Relaxed point defects in Ge2TeSe (Pmc21)

Each is one defect in a periodic cell, named by the atoms that it adds and removes. Nearby atoms may have rearranged, and its site needn't be the most stable one. Unless it was free, the lattice is the bulk crystal's, which may come from another functional.

Ge in place of one Te atom (Ge25Se12Te11, charge -2), loosely relaxed in r2SCAN+rVV10:
48
Lattice="-3.9687 9.2486 0 -11.9061 0 0 0 -4.6243 11.3572" pbc="T T T"
Ge -8.077 0.047 0.065
Ge -4.116 0.055 0.071
Ge -8.065 4.7 0.115
Ge -4.098 4.722 0.093
Ge -0.123 0.007 0.2
Te -11.736 3.626 2.745
Te -3.802 3.601 2.733
Ge -13.795 6.227 2.749
Te -11.767 -1.041 2.812
Te -7.794 -1.028 2.761
Te -3.82 -1.017 2.761
Ge -9.867 1.625 2.828
Ge -5.857 1.63 2.756
Ge -1.828 1.645 2.785
Te -7.799 3.586 2.774
Ge -5.865 6.229 2.791
Ge -9.829 6.251 2.751
Se -9.802 1.516 5.334
Se -5.852 1.559 5.28
Se -1.891 1.559 5.324
Se -9.85 6.146 5.288
Se -5.877 6.15 5.301
Se -13.774 6.155 5.28
Ge -11.843 4.481 5.69
Ge -7.854 -0.073 5.805
Ge -3.893 -0.043 5.798
Ge -7.9 4.551 5.858
Ge -3.88 4.583 5.857
Ge -11.873 -0.009 6.102
Ge -6.017 -1.69 8.436
Ge -1.935 -1.508 8.391
Ge -13.837 2.837 8.427
Ge -10.117 2.804 8.394
Te -12.017 5.591 8.446
Te -8.002 5.688 8.449
Ge -9.937 -1.638 8.46
Ge -12.019 1.023 8.453
Te -8.051 0.98 8.477
Te -4.097 0.999 8.456
Ge -6.011 2.965 8.453
Te -4.068 5.685 8.462
Se -2.068 -1.415 10.922
Se -6.08 -1.553 10.989
Se -10.086 -1.463 10.981
Ge -12.026 0.338 10.988
Se -14.031 3.025 10.986
Se -10.069 3.053 10.971
Se -6.105 3.052 10.996

Ge in place of one Te atom (Ge25Se12Te11, charge -1, atomic moments summing to 0.6 μB), loosely relaxed in r2SCAN+rVV10:
48
Lattice="-3.9687 9.2486 0 -11.9061 0 0 0 -4.6243 11.3572" pbc="T T T"
Ge -8.058 0.045 0.078
Ge -4.093 0.033 0.09
Ge -8.061 4.687 0.121
Ge -4.079 4.696 0.087
Ge -0.11 -0.012 0.199
Te -3.814 3.614 2.737
Te -11.744 3.653 2.741
Te -11.772 -1.022 2.82
Te -7.799 -1.017 2.761
Te -3.824 -1.008 2.763
Ge -9.876 1.648 2.824
Ge -5.863 1.64 2.758
Ge -1.831 1.677 2.782
Te -7.805 3.599 2.776
Ge -13.805 6.246 2.756
Ge -5.865 6.246 2.788
Ge -9.832 6.264 2.752
Se -9.829 1.558 5.338
Se -5.867 1.58 5.283
Se -1.916 1.612 5.327
Se -13.791 6.18 5.285
Se -9.854 6.169 5.286
Se -5.885 6.185 5.299
Ge -11.855 4.503 5.665
Ge -7.878 -0.054 5.769
Ge -3.91 -0.027 5.758
Ge -7.903 4.569 5.818
Ge -3.902 4.594 5.804
Ge -11.897 0.046 6.044
Ge -1.966 -1.597 8.42
Ge -11.974 1.004 8.438
Te -4.065 0.981 8.442
Ge -10.103 2.781 8.425
Te -11.995 5.599 8.434
Te -4.027 5.62 8.448
Te -7.998 5.659 8.444
Ge -6.021 -1.699 8.456
Ge -9.948 -1.645 8.486
Te -8.029 0.982 8.45
Ge -13.849 2.776 8.473
Ge -5.998 2.963 8.474
Se -2.053 -1.461 10.939
Se -6.078 -1.568 10.998
Se -10.092 -1.48 11
Ge -12.02 0.311 11.017
Se -14.013 3.016 11.003
Se -10.061 3.042 10.984
Se -6.089 3.031 11.004
